Relaxed structures from a DFT study of interstitial H in amorphous Ga-Zn oxide (Ga:Zn = 1:1)

They can include metastable forms and reference structures, such as a clean host or a free molecule. Learned potentials proposed many of the starting structures, and made any amorphous part.

A periodic cell (Ga36HO90Zn36, charge +1), relaxed in HSE06:
163
Lattice="12.5286 0 0 0 12.5286 0 0 0 12.5286" pbc="T T T"
O 8.836 10.017 0.018
Zn 9.188 4.597 0.111
Ga 12.011 6.248 0.09
Ga 2.632 7.36 0.226
O 2.412 2.539 0.312
O 4.431 0.511 0.471
O 7.429 1.127 0.483
O 1.66 8.987 0.5
O 9.946 2.822 0.616
Ga 11.808 2.986 0.592
O 3.348 5.434 0.556
O 4.254 8.47 0.631
O 5.615 3.862 1.035
O 12.477 4.723 1.102
O 11.432 7.659 1.156
O 11.999 10.533 1.198
Ga 6.966 6.471 1.447
Ga 7.835 9.778 1.548
O 7.987 7.942 1.686
Ga 0.275 8.898 1.658
Zn 9.055 1.452 1.785
Zn 6.316 2.277 1.761
O 8.481 5.378 1.791
O 12.406 1.896 1.936
O 6.054 10.213 2.015
Ga 4.335 4.762 2.079
O 1.808 6.967 2.103
Zn 9.757 7.264 2.083
Ga 4.293 9.589 2.058
Zn 11.947 12.298 2.102
O 9.999 12.424 2.152
Zn 1.813 2.273 2.285
Zn 4.214 0.166 2.392
Ga 1.225 5.268 2.398
O 3.262 11.028 2.449
O 5.508 6.308 2.551
O 2.604 4.091 2.721
O 6.007 0.734 2.946
O 7.931 2.574 3.018
O 8.455 10.33 3.181
Ga 8.599 4.286 3.368
O 3.138 1.397 3.501
O 0.692 9.115 3.486
Zn 11.236 2.436 3.612
O 5.176 3.836 3.637
Zn 1.765 10.82 3.641
Zn 6.545 11.246 3.586
O 10.364 4.167 3.707
O 3.984 8.644 3.716
O 0.57 12.288 3.675
Ga 5.467 7.543 3.919
O 10.29 7.527 3.903
Zn 2.08 7.725 3.914
Ga 9.531 11.849 3.868
O 0.501 5.463 4.117
Ga 6.994 1.469 4.395
Ga 3.965 2.722 4.494
Zn 8.808 8.795 4.511
Zn 11.583 8.934 4.54
O 10.412 0.936 4.58
O 0.397 2.571 4.599
Zn 11.103 5.819 4.587
O 6.855 8.414 4.643
O 7.701 5.253 4.673
O 7.825 12.329 4.776
O 10.372 10.454 4.876
Ga 5.934 4.863 4.987
Ga 0.669 0.849 5.117
O 5.208 11.258 5.12
Ga 1.192 4.117 5.178
O 4.841 6.359 5.2
Zn 3.801 0.092 5.33
O 5.215 1.631 5.464
O 2.975 3.88 5.472
Zn 4.099 9.717 5.495
O 2.493 10.863 5.544
O 7.748 2.457 5.819
O 2.29 7.631 5.903
Zn 9.579 1.878 6.045
O 2.248 1.036 6.189
O 11.974 8.014 6.243
Zn 6.68 11.586 6.332
Zn 8.629 5.894 6.376
O 10.55 5.523 6.475
O 8.977 7.921 6.507
Zn 10.71 11.341 6.504
O 5.576 4.067 6.571
Ga 3.853 6.981 6.641
Zn 6.863 8.15 6.556
O 12.444 12.368 6.588
Ga 6.272 2.337 6.986
O 0.892 4.409 6.972
O 4.723 8.575 6.998
Ga 1.447 11.292 6.982
H 8.521 0.195 7.249
O 10.946 2.631 7.152
Ga 1.016 8.141 7.177
O 9.492 0.165 7.326
Zn 2.944 4.114 7.383
Ga 11.605 4.31 7.358
O 6.933 6.352 7.408
Ga 10.566 7.986 7.419
O 7.105 9.977 7.392
O 6.745 0.572 7.598
O 0.711 9.881 7.83
O 10.349 9.921 7.935
Zn 11.832 1.2 7.996
Ga 2.353 1.402 8.04
O 3.865 5.737 8.01
O 3.774 2.524 8.234
Ga 5.73 5.072 8.164
O 2.288 12.12 8.397
Ga 8.584 9.877 8.48
Zn 5.415 9.42 8.606
O 6.327 3.218 8.758
O 1.355 7.379 8.761
O 5.041 11.296 8.897
O 0.856 1.995 8.963
O 8.925 5.275 9.101
O 11.037 7.375 9.104
O 11.757 4.549 9.211
Zn 7.719 6.805 9.249
Zn 11.862 10.486 9.168
Ga 6.564 12.28 9.239
Zn 9.571 0.26 9.363
Zn 8.182 3.544 9.504
O 11.494 12.41 9.48
O 8.17 11.384 9.588
Zn 2.428 6.169 9.709
O 8.338 8.547 9.694
Ga 3.472 11.728 9.735
Ga 4.857 2.299 9.797
Ga 10.508 5.773 9.824
O 6.057 5.776 9.872
O 9.15 1.96 9.969
Ga 0.487 3.505 10.02
Zn 0.179 7.975 10.207
O 3.479 0.983 10.351
O 2.036 4.367 10.394
O 5.723 8.718 10.373
O 6.145 1.045 10.484
Zn 0.096 0.732 10.789
O 12.103 9.732 10.924
O 3.019 10.486 10.911
O 3.459 7.086 11.028
Ga 5.25 7.061 10.959
O 4.621 3.629 11.052
Zn 7.577 9.771 11.068
O 12.274 2.565 11.407
O 7.771 3.865 11.511
O 0.874 6.777 11.623
Zn 8.519 2.001 11.707
O 10.518 5.674 11.682
Zn 4.598 9.763 11.7
O 6.161 10.973 11.726
Ga 6.088 4.451 11.833
Ga 3.003 4.038 11.944
Zn 1.289 10.491 11.892
O 1.299 12.466 12.017
Ga 2.855 0.913 12.111
Ga 6.057 0.172 12.19
O 6.289 6.263 12.303
Zn 10.728 9.978 12.389

A periodic cell (Ga36HO90Zn36, charge -1), relaxed in r2SCAN:
163
Lattice="12.5286 0 0 0 12.5286 0 0 0 12.5286" pbc="T T T"
O 8.859 9.883 0.09
O 2.35 2.559 0.271
Zn 9.123 4.677 0.258
O 1.663 8.805 0.349
Ga 2.844 7.356 0.414
O 4.39 0.509 0.458
O 7.419 1.15 0.483
Ga 11.755 3.065 0.53
O 9.894 2.824 0.619
O 3.278 5.419 0.611
O 4.38 8.457 0.765
O 11.441 7.889 0.898
O 5.362 3.665 1.049
O 12.522 4.79 0.965
O 12.169 10.554 0.999
H 10.213 5.65 1.408
Ga 6.817 6.431 1.499
Ga 0.369 8.895 1.611
Ga 7.918 9.632 1.651
Zn 9.055 1.409 1.773
Zn 6.283 2.228 1.825
O 7.843 4.934 1.759
O 8.009 7.77 1.796
O 12.331 1.961 1.877
Zn 11.999 12.302 1.858
Zn 9.893 7.116 1.966
O 6.171 10.175 2.144
O 10.035 12.38 2.095
Ga 4.226 4.671 2.157
O 1.853 6.995 2.184
Ga 4.385 9.629 2.159
Zn 1.726 2.272 2.289
Zn 4.175 0.171 2.427
Ga 1.169 5.306 2.361
O 3.265 11.014 2.426
O 5.323 6.281 2.572
O 2.494 4.102 2.776
O 5.997 0.633 2.97
O 7.926 2.456 3.067
O 8.672 10.12 3.25
O 3.09 1.442 3.352
Ga 8.435 4.243 3.375
O 0.712 9.15 3.421
Zn 11.215 2.659 3.483
O 0.549 12.264 3.464
O 5.102 3.77 3.67
O 10.218 4.233 3.666
Zn 1.825 10.893 3.737
Zn 6.555 11.21 3.721
O 10.372 7.523 3.791
O 3.995 8.704 3.786
Ga 9.652 11.72 3.788
Ga 5.364 7.48 3.97
Zn 2.095 7.82 3.966
O 0.404 5.347 4.069
Ga 7.017 1.413 4.402
Zn 8.742 8.463 4.392
O 10.577 0.981 4.517
O 0.373 2.481 4.522
Ga 3.933 2.542 4.515
Zn 11.59 8.968 4.473
Zn 11.068 5.828 4.567
O 6.806 8.321 4.616
O 7.994 12.307 4.635
O 7.607 5.213 4.72
Ga 12.427 0.711 4.832
O 10.743 10.656 4.841
Ga 5.826 4.835 4.994
Ga 1.197 4.014 5.107
O 4.704 6.302 5.222
O 5.326 1.66 5.433
O 5.563 11.177 5.418
O 2.932 3.64 5.553
Zn 4.196 9.822 5.555
O 2.431 10.572 5.559
O 7.81 2.347 5.875
O 2.23 7.571 5.892
Zn 9.553 1.588 6.129
O 11.956 7.973 6.147
Zn 4.597 0.034 6.328
O 10.493 5.458 6.415
Zn 8.573 5.799 6.447
O 8.961 7.856 6.362
Zn 6.873 8.195 6.549
Zn 7.451 11.686 6.483
O 0.01 12.498 6.527
O 5.59 4.054 6.6
Zn 10.815 11.254 6.628
Ga 3.777 6.992 6.696
O 2.824 0.514 6.797
O 0.837 4.384 6.892
Ga 1.63 11.502 6.947
Ga 6.34 2.383 7.022
O 4.729 8.553 7.017
O 10.902 2.542 7.117
Ga 0.991 8.304 7.083
O 9.299 12.399 7.17
Ga 11.558 4.238 7.271
Ga 10.532 7.982 7.303
O 6.893 6.393 7.383
Zn 2.818 4.092 7.45
O 7.165 9.946 7.479
O 6.342 0.538 7.59
O 0.563 10.058 7.553
Zn 11.936 1.224 7.971
O 3.824 5.709 8.003
O 10.347 9.84 7.967
Ga 5.671 5.114 8.151
O 3.755 2.627 8.36
Ga 2.484 1.275 8.493
Zn 5.441 9.371 8.617
Ga 8.623 9.891 8.605
O 1.396 7.634 8.716
O 6.364 3.242 8.781
O 1.84 11.956 8.844
O 8.886 5.279 8.941
O 4.886 11.214 8.936
O 0.871 2.034 9.007
O 10.963 7.329 8.964
Zn 9.447 0.334 9.074
O 11.711 4.498 9.12
Zn 12.022 10.634 9.089
Zn 7.707 6.833 9.233
Ga 6.433 12.224 9.248
O 11.396 12.476 9.407
Zn 8.179 3.601 9.537
O 8.078 11.411 9.633
Ga 10.479 5.738 9.722
Ga 4.921 2.367 9.8
O 6.07 5.832 9.82
O 8.344 8.538 9.804
Ga 3.329 11.582 9.837
O 9.077 1.954 9.918
Zn 2.07 6.322 9.924
Ga 0.448 3.551 10.028
Zn 12.501 8.082 10.036
O 3.424 0.955 10.299
O 2.012 4.4 10.386
O 5.67 8.701 10.416
O 6.088 1.021 10.493
Zn 0.019 0.732 10.745
O 12.07 9.807 10.833
Ga 5.184 7.001 10.916
O 4.619 3.688 11.045
O 3.393 7.081 11.12
O 0.477 6.634 11.199
Zn 7.569 9.766 11.15
O 3.034 10.548 11.23
O 12.177 2.586 11.361
O 7.745 3.876 11.531
O 10.352 5.624 11.546
Zn 8.547 2.024 11.698
Zn 4.638 9.735 11.797
O 6.173 10.963 11.802
Ga 2.984 4.052 11.93
Ga 6.067 4.366 11.996
Zn 1.184 10.497 11.952
O 1.204 12.522 12.039
Ga 2.802 0.913 12.111
Ga 6.038 0.182 12.217
O 6.138 6.211 12.339
Zn 10.764 9.765 12.381
Ga 11.818 6.274 12.494

A periodic cell (Ga36HO90Zn36, charge -1), relaxed in HSE06:
163
Lattice="12.5286 0 0 0 12.5286 0 0 0 12.5286" pbc="T T T"
O 8.863 9.899 0.098
Zn 9.122 4.667 0.249
O 2.364 2.551 0.256
O 4.391 0.503 0.447
Ga 2.855 7.358 0.435
O 1.662 8.795 0.363
O 7.414 1.138 0.471
Ga 11.757 3.07 0.539
O 9.898 2.816 0.616
O 3.29 5.415 0.608
O 4.377 8.47 0.771
O 11.441 7.9 0.905
O 12.526 4.793 0.974
O 12.174 10.561 0.998
O 5.377 3.672 1.052
H 10.253 5.659 1.417
Ga 6.822 6.433 1.484
Ga 0.363 8.909 1.609
Ga 7.919 9.636 1.653
Zn 9.042 1.4 1.763
Zn 6.29 2.219 1.813
O 7.867 4.956 1.757
O 8.007 7.777 1.769
O 12.339 1.976 1.885
Zn 11.992 12.298 1.879
Zn 9.887 7.131 1.969
Ga 4.235 4.677 2.149
O 6.177 10.177 2.144
O 10.034 12.387 2.114
O 1.88 6.979 2.196
Ga 4.395 9.632 2.164
Zn 1.745 2.285 2.257
Zn 4.172 0.178 2.416
Ga 1.176 5.303 2.368
O 3.281 11.013 2.442
O 5.337 6.284 2.564
O 2.505 4.102 2.758
O 5.994 0.638 2.971
O 7.92 2.459 3.061
O 8.668 10.122 3.248
O 3.092 1.45 3.341
Ga 8.436 4.241 3.366
O 0.713 9.144 3.415
Zn 11.227 2.656 3.498
O 0.54 12.255 3.48
O 5.098 3.782 3.667
O 10.215 4.225 3.651
Zn 1.831 10.897 3.741
Zn 6.551 11.223 3.716
O 10.375 7.52 3.797
O 4.013 8.701 3.784
Ga 9.645 11.717 3.796
Ga 5.375 7.476 3.963
Zn 2.107 7.829 3.965
O 0.407 5.323 4.068
Ga 7.015 1.416 4.398
Zn 8.753 8.473 4.399
O 10.576 0.974 4.527
Ga 3.931 2.554 4.498
Zn 11.599 8.961 4.481
O 0.361 2.468 4.555
Zn 11.065 5.811 4.557
O 6.819 8.3 4.611
O 7.99 12.312 4.63
O 7.608 5.197 4.715
Ga 12.419 0.702 4.842
O 10.725 10.642 4.843
Ga 5.829 4.833 4.992
Ga 1.187 3.999 5.12
O 4.716 6.304 5.214
O 5.322 1.673 5.421
O 5.555 11.186 5.411
O 2.925 3.64 5.539
Zn 4.199 9.822 5.553
O 2.441 10.589 5.564
O 7.805 2.335 5.873
O 2.236 7.583 5.9
Zn 9.553 1.586 6.14
O 11.959 7.986 6.167
Zn 4.59 0.052 6.312
O 10.495 5.436 6.405
Zn 8.58 5.804 6.435
O 8.971 7.857 6.37
Zn 6.876 8.191 6.542
Zn 7.438 11.694 6.48
O 0.005 12.486 6.531
O 5.599 4.056 6.595
Zn 10.798 11.254 6.625
Ga 3.787 6.995 6.681
O 2.819 0.513 6.812
O 0.832 4.366 6.898
Ga 6.337 2.384 7.013
O 4.736 8.549 7.008
Ga 1.629 11.502 6.952
O 10.897 2.538 7.137
Ga 0.996 8.302 7.098
O 9.289 12.397 7.173
Ga 11.555 4.231 7.279
Ga 10.534 7.996 7.312
Zn 2.833 4.094 7.436
O 6.904 6.391 7.387
O 7.166 9.945 7.471
O 6.326 0.543 7.586
O 0.582 10.054 7.568
Zn 11.95 1.223 7.971
O 3.84 5.709 7.975
O 10.341 9.845 7.973
Ga 5.676 5.121 8.14
O 3.743 2.628 8.371
Ga 2.483 1.273 8.502
Zn 5.439 9.374 8.612
Ga 8.615 9.891 8.599
O 1.379 7.625 8.726
O 6.357 3.24 8.769
O 1.84 11.956 8.845
O 4.882 11.211 8.939
O 0.873 2.033 9.024
O 8.888 5.274 8.961
O 10.941 7.327 8.966
Zn 9.448 0.324 9.082
O 11.713 4.5 9.124
Zn 12.032 10.648 9.094
Zn 7.709 6.824 9.242
Ga 6.421 12.226 9.238
O 11.395 12.482 9.411
Zn 8.168 3.595 9.537
O 8.062 11.409 9.62
Ga 10.481 5.734 9.731
Ga 4.923 2.374 9.793
O 6.059 5.828 9.814
O 8.325 8.547 9.797
Ga 3.325 11.578 9.832
O 9.056 1.942 9.915
Ga 0.448 3.555 10.034
Zn 2.04 6.341 9.97
Zn 12.475 8.076 10.037
O 3.426 0.945 10.29
O 2.001 4.409 10.403
O 5.653 8.686 10.403
O 6.074 1.016 10.483
Zn 0.023 0.749 10.745
O 12.072 9.808 10.83
Ga 5.176 6.994 10.91
O 4.62 3.676 11.052
O 3.391 7.081 11.141
O 0.435 6.631 11.206
Zn 7.585 9.786 11.151
O 3.036 10.544 11.22
O 12.179 2.598 11.371
O 7.734 3.869 11.532
O 10.342 5.63 11.552
Zn 8.55 2.031 11.698
Zn 4.639 9.725 11.781
O 6.171 10.961 11.797
Ga 2.988 4.052 11.929
Zn 1.191 10.489 11.948
Ga 6.062 4.367 11.994
O 1.216 12.52 12.022
Ga 2.809 0.908 12.095
Ga 6.033 0.177 12.202
O 6.137 6.208 12.331
Zn 10.77 9.771 12.38
Ga 11.798 6.273 12.516

A periodic cell (Ga36HO90Zn36, charge -1), relaxed in r2SCAN:
163
Lattice="12.5286 0 0 0 12.5286 0 0 0 12.5286" pbc="T T T"
Zn 9.099 4.556 0.121
O 2.376 2.537 0.225
O 1.52 8.685 0.339
O 4.356 0.476 0.446
Ga 2.829 7.337 0.429
O 7.382 1.043 0.473
Ga 11.822 3.045 0.521
O 9.952 2.82 0.606
O 3.331 5.406 0.576
O 4.32 8.466 0.767
O 0 4.783 1.025
O 12.092 10.475 1.025
O 5.55 3.802 1.065
O 11.392 7.608 1.136
Ga 6.859 6.55 1.393
Ga 7.845 9.81 1.531
O 7.957 7.967 1.601
Ga 0.252 8.815 1.64
Zn 6.355 2.211 1.691
O 8.331 5.414 1.715
O 12.44 2.027 1.901
Zn 11.988 12.25 1.917
O 6.086 10.303 2.049
Zn 9.419 1.661 2.137
Ga 4.296 4.707 2.13
Zn 9.7 7.131 2.083
Ga 4.354 9.664 2.143
Zn 1.827 2.29 2.191
O 1.934 6.951 2.222
O 10.069 12.398 2.167
Zn 4.17 0.185 2.425
Ga 1.206 5.287 2.427
O 3.214 11.035 2.411
O 5.45 6.302 2.548
O 2.56 4.091 2.735
O 5.972 0.729 2.944
O 7.823 2.701 3
O 8.483 10.276 3.17
Ga 8.547 4.398 3.328
O 3.059 1.433 3.375
Zn 11.352 3.04 3.416
O 10.338 4.684 3.376
O 0.703 9.118 3.429
O 0.494 12.221 3.527
H 10.062 2.11 3.628
Zn 6.557 11.309 3.645
O 5.074 3.817 3.671
O 10.307 7.584 3.835
O 4.052 8.708 3.767
Zn 1.827 10.9 3.753
Ga 9.595 11.684 3.829
Ga 5.466 7.518 3.945
Zn 2.163 7.842 3.958
O 0.434 5.303 4.124
Ga 6.997 1.54 4.344
Ga 3.912 2.584 4.488
Zn 8.839 8.752 4.522
Zn 11.64 8.924 4.519
O 6.89 8.357 4.624
O 7.94 12.425 4.62
O 0.199 2.501 4.671
O 7.633 5.263 4.679
Zn 11.129 5.985 4.672
Ga 12.377 0.707 4.879
O 10.325 10.267 4.939
O 10.563 0.381 4.981
Ga 5.867 4.844 4.973
Ga 1.148 3.983 5.219
O 4.768 6.331 5.181
O 5.31 1.705 5.406
O 5.552 11.208 5.355
Zn 4.236 9.824 5.535
O 2.451 10.53 5.548
O 2.889 3.614 5.583
O 7.808 2.399 5.862
O 2.239 7.514 5.875
Zn 9.473 1.51 6.189
O 11.944 7.854 6.178
Zn 4.583 0.063 6.268
O 10.454 5.334 6.397
Zn 8.585 5.832 6.401
Zn 7.368 11.703 6.427
O 8.971 7.843 6.458
Zn 6.894 8.17 6.549
Zn 10.7 11.346 6.51
O 5.588 4.065 6.577
O 0.062 12.44 6.568
Ga 3.812 6.968 6.652
O 2.828 0.464 6.818
Ga 6.326 2.387 6.998
O 0.795 4.345 6.995
O 4.742 8.536 6.979
Ga 1.644 11.44 6.951
Ga 1.005 8.228 7.077
O 10.833 2.464 7.189
Ga 11.492 4.162 7.329
O 9.145 12.336 7.274
O 6.918 6.364 7.402
Ga 10.54 8.036 7.372
O 7.135 9.954 7.442
Zn 2.824 4.079 7.488
O 0.591 9.974 7.535
O 6.271 0.549 7.569
Zn 11.937 1.155 7.976
O 3.841 5.704 7.982
O 10.362 9.879 7.963
Ga 5.689 5.092 8.141
O 3.748 2.598 8.366
Ga 2.48 1.228 8.497
Ga 8.611 9.93 8.544
Zn 5.441 9.362 8.574
O 1.394 7.606 8.728
O 6.38 3.228 8.766
O 4.848 11.182 8.921
O 1.802 11.899 8.852
O 0.867 1.996 8.998
O 10.957 7.329 9.02
Zn 12.032 10.63 9.031
Zn 9.422 0.307 9.13
O 8.89 5.264 9.106
O 11.659 4.46 9.177
Zn 7.718 6.821 9.24
Ga 6.39 12.203 9.205
O 11.376 12.442 9.436
Zn 8.205 3.533 9.566
O 8.016 11.385 9.644
O 8.321 8.558 9.743
Ga 4.932 2.338 9.779
Ga 10.499 5.748 9.824
O 6.048 5.773 9.835
Ga 3.294 11.521 9.834
Zn 2.068 6.296 9.907
O 9.114 1.916 10.011
Ga 0.459 3.519 9.999
Zn 12.51 8.102 10.038
O 3.391 0.895 10.286
O 2.019 4.382 10.36
O 5.634 8.68 10.363
O 6.055 0.984 10.464
Zn 0.007 0.692 10.757
O 12.057 9.83 10.824
Ga 5.148 6.997 10.864
O 4.617 3.628 11.055
O 0.429 6.579 11.132
O 3.362 7.079 11.119
Zn 7.554 9.796 11.07
O 2.992 10.493 11.237
O 12.228 2.561 11.36
O 7.71 3.775 11.544
O 10.364 5.641 11.684
Zn 8.553 1.88 11.784
Zn 4.619 9.695 11.772
O 6.125 10.919 11.773
Ga 2.99 4.041 11.904
Ga 6.06 4.412 11.902
Zn 1.167 10.441 11.982
Ga 2.778 0.862 12.09
O 1.17 12.477 12.079
Ga 6.002 0.137 12.194
O 6.16 6.248 12.276
Zn 10.701 9.998 12.272
Ga 11.91 6.247 12.525
O 8.843 10.078 12.526

A periodic cell (Ga36HO90Zn36, charge -1), relaxed in HSE06:
163
Lattice="12.5286 0 0 0 12.5286 0 0 0 12.5286" pbc="T T T"
O 8.84 10.068 0.007
Zn 9.102 4.555 0.12
O 2.385 2.534 0.213
O 1.518 8.666 0.334
O 4.34 0.461 0.434
Ga 2.84 7.337 0.434
O 7.353 1.038 0.45
Ga 11.831 3.064 0.523
O 9.963 2.821 0.61
O 3.333 5.407 0.578
O 4.312 8.479 0.769
O 0.013 4.803 1.017
O 12.086 10.438 1.019
O 5.544 3.79 1.07
O 11.394 7.599 1.137
Ga 6.864 6.548 1.387
Ga 7.851 9.797 1.542
O 7.966 7.957 1.602
Ga 0.263 8.789 1.64
Zn 6.375 2.201 1.692
O 8.321 5.404 1.712
O 12.451 2.104 1.927
O 6.095 10.293 2.048
Zn 11.961 12.157 1.954
Ga 4.306 4.712 2.129
Zn 9.708 7.114 2.092
Ga 4.365 9.665 2.146
Zn 9.47 1.68 2.165
Zn 1.842 2.312 2.177
O 1.927 6.954 2.226
O 10.065 12.398 2.186
Zn 4.167 0.195 2.413
Ga 1.214 5.289 2.426
O 3.233 11.031 2.429
O 5.457 6.307 2.539
O 2.576 4.108 2.728
O 5.97 0.729 2.951
O 7.833 2.691 3.006
O 8.481 10.276 3.175
Ga 8.544 4.391 3.324
O 3.067 1.448 3.364
Zn 11.384 3.08 3.42
O 10.326 4.701 3.361
O 0.702 9.12 3.422
O 0.494 12.227 3.53
Zn 6.551 11.315 3.643
H 10.079 2.144 3.662
O 5.079 3.828 3.672
O 10.316 7.584 3.838
O 4.065 8.703 3.763
Zn 1.833 10.908 3.758
Ga 9.578 11.685 3.841
Ga 5.472 7.512 3.942
Zn 2.171 7.857 3.957
O 0.428 5.266 4.114
Ga 6.998 1.537 4.346
Ga 3.919 2.594 4.476
Zn 8.847 8.749 4.522
Zn 11.642 8.922 4.524
O 6.899 8.336 4.618
O 7.934 12.423 4.622
O 0.186 2.492 4.709
O 7.635 5.248 4.678
Zn 11.128 5.976 4.67
Ga 12.362 0.705 4.879
O 10.329 10.272 4.932
O 10.554 0.382 4.98
Ga 5.87 4.843 4.977
Ga 1.148 3.968 5.226
O 4.778 6.331 5.177
O 5.31 1.715 5.401
O 5.543 11.214 5.352
Zn 4.235 9.825 5.534
O 2.89 3.611 5.571
O 2.453 10.543 5.554
O 7.803 2.389 5.864
O 2.245 7.525 5.878
Zn 9.477 1.515 6.201
O 11.95 7.868 6.19
Zn 4.58 0.078 6.263
O 10.461 5.321 6.393
Zn 8.593 5.837 6.389
Zn 7.357 11.71 6.431
O 8.98 7.844 6.459
Zn 6.898 8.168 6.543
Zn 10.683 11.349 6.507
O 5.598 4.067 6.578
Ga 3.818 6.972 6.642
O 0.054 12.435 6.562
O 2.826 0.464 6.833
Ga 6.327 2.388 6.995
O 0.798 4.336 6.994
O 4.746 8.532 6.972
Ga 1.639 11.446 6.953
Ga 1.011 8.233 7.081
O 10.831 2.467 7.21
Ga 11.498 4.16 7.333
O 9.139 12.339 7.277
O 6.93 6.365 7.403
Ga 10.541 8.047 7.373
O 7.134 9.951 7.439
Zn 2.843 4.081 7.472
O 0.601 9.975 7.543
O 6.26 0.554 7.568
Zn 11.95 1.157 7.973
O 3.857 5.705 7.96
O 10.352 9.882 7.965
Ga 5.698 5.102 8.134
O 3.737 2.6 8.38
Ga 2.478 1.227 8.506
Ga 8.602 9.93 8.541
Zn 5.436 9.366 8.572
O 1.391 7.601 8.723
O 6.377 3.23 8.758
O 1.795 11.902 8.848
O 4.837 11.181 8.92
O 0.87 1.999 9.008
O 10.94 7.326 9.014
Zn 12.03 10.644 9.029
Zn 9.42 0.302 9.138
O 8.897 5.258 9.127
O 11.67 4.466 9.176
Zn 7.727 6.815 9.245
Ga 6.373 12.203 9.2
O 11.374 12.452 9.434
Zn 8.197 3.529 9.578
O 8 11.386 9.631
O 8.309 8.567 9.741
Ga 4.935 2.353 9.772
Ga 10.507 5.745 9.827
O 6.047 5.776 9.827
Ga 3.283 11.52 9.827
Zn 2.055 6.311 9.932
O 9.091 1.904 10.02
Ga 0.463 3.524 10.002
Zn 12.495 8.096 10.018
O 3.38 0.884 10.282
O 6.029 0.983 10.449
O 2.014 4.39 10.376
O 5.622 8.666 10.355
Zn 0.006 0.709 10.755
O 12.051 9.822 10.812
Ga 5.15 6.988 10.861
O 4.621 3.63 11.058
O 0.403 6.579 11.117
O 3.371 7.07 11.13
Zn 7.557 9.815 11.072
O 2.981 10.478 11.213
O 12.232 2.575 11.366
O 7.705 3.775 11.556
O 10.367 5.64 11.685
Zn 8.557 1.885 11.801
Zn 4.609 9.687 11.753
O 6.109 10.923 11.753
Ga 2.995 4.043 11.905
Ga 6.058 4.403 11.919
Zn 1.164 10.425 11.968
Ga 2.769 0.858 12.079
O 1.169 12.471 12.065
Ga 5.98 0.137 12.175
O 6.158 6.238 12.275
Zn 10.699 9.97 12.261
Ga 11.909 6.249 12.521
